Relaxed point defects in MgZn2Te3 (Cc)

Each is one defect in a periodic cell, named by the atoms that it adds and removes. Nearby atoms may have rearranged, and its site needn't be the most stable one. Unless it was free, the lattice is the bulk crystal's, which may come from another functional.

One interstitial Li atom (LiMg8Te24Zn16, atomic moments summing to 0.6 μB), loosely relaxed in HSE06:
49
Lattice="-6.297 6.5934 7.1425 -6.297 -6.5934 7.1425 8.8901 6.5934 7.1543" pbc="T T T"
Mg -1.264 -1.027 3.607
Te -2.556 1.279 4.454
Te 1.249 3.289 4.516
Zn -5.174 1.371 6.299
Mg -6.308 -5.4 7.189
Zn -2.518 -3.284 7.152
Zn -6.341 -1.046 7.219
Mg -2.386 1.215 7.238
Zn 1.327 3.35 7.168
Li -6.345 3.553 7.212
Zn -2.464 5.551 7.188
Zn 5.095 5.594 7.163
Te -3.775 -1.101 7.988
Te 0.044 5.502 7.994
Te 0.193 1.158 8.113
Te -3.763 3.449 8.101
Te 3.81 3.47 8.081
Te 7.525 5.602 8.058
Zn 3.839 7.778 10.61
Mg -3.742 -1.043 10.749
Zn -7.533 1.164 10.732
Zn -3.718 3.415 10.743
Zn 3.868 3.378 10.729
Mg 0.051 5.562 10.74
Zn -3.758 7.76 10.734
Zn -7.54 -3.166 10.756
Zn 0.076 1.173 10.764
Te -5.027 1.262 11.547
Te 2.58 1.243 11.59
Te -8.839 3.282 11.647
Te -1.249 7.85 11.556
Te 2.523 9.873 11.607
Te -8.724 -1.001 11.678
Te -1.131 -1.009 11.651
Te -1.225 3.297 11.66
Te -4.941 5.58 11.656
Te 2.672 5.577 11.66
Mg -5.038 1.228 14.29
Zn -1.189 3.357 14.307
Zn -4.97 5.56 14.299
Mg -1.193 7.799 14.303
Te -2.472 5.5 15.134
Te -9.99 1.141 15.229
Te -2.425 1.181 15.15
Te -6.329 3.48 15.209
Te 1.396 7.789 15.239
Te 1.281 3.443 15.257
Zn -6.272 3.404 17.853
Mg -2.429 5.535 17.886

One interstitial Li atom (LiMg8Te24Zn16, charge -1), relaxed in HSE06:
49
Lattice="-6.297 6.5934 7.1425 -6.297 -6.5934 7.1425 8.8901 6.5934 7.1543" pbc="T T T"
Mg -1.241 -1.051 3.56
Te -2.477 1.268 4.38
Te 1.259 3.297 4.53
Zn -5.119 1.332 6.28
Mg -6.337 -5.403 7.189
Zn -2.533 -3.294 7.165
Zn -6.274 -0.957 7.191
Mg -2.518 1.22 7.182
Zn 1.306 3.333 7.181
Li -6.278 3.465 7.185
Zn -2.443 5.553 7.236
Zn 5.105 5.589 7.169
Te 0.075 5.525 7.991
Te 7.555 5.538 8.008
Te -3.743 -1.151 8.054
Te 0.113 1.166 8.1
Te 3.796 3.458 8.065
Te -3.711 3.504 8.194
Zn -7.512 -3.163 10.716
Zn -7.606 1.148 10.746
Zn 0.079 1.173 10.75
Zn 3.848 3.376 10.714
Mg 0.046 5.562 10.735
Zn -3.757 7.766 10.733
Zn 3.858 7.787 10.67
Mg -3.753 -1.02 10.788
Zn -3.691 3.44 10.795
Te -5.061 1.284 11.543
Te -1.247 7.862 11.546
Te 2.583 1.23 11.58
Te 2.655 5.552 11.621
Te 2.481 9.897 11.557
Te -8.736 -1.035 11.712
Te -1.14 -0.998 11.656
Te -8.862 3.295 11.656
Te -1.202 3.296 11.691
Te -4.945 5.595 11.679
Mg -4.989 1.24 14.278
Zn -1.165 3.359 14.334
Zn -5.006 5.584 14.32
Mg -1.205 7.785 14.307
Te -2.499 5.496 15.125
Te -10.014 1.138 15.227
Te -2.394 1.179 15.174
Te -6.336 3.466 15.18
Te 1.316 3.493 15.226
Te 1.329 7.784 15.29
Zn -6.276 3.432 17.815
Mg -2.435 5.517 17.877
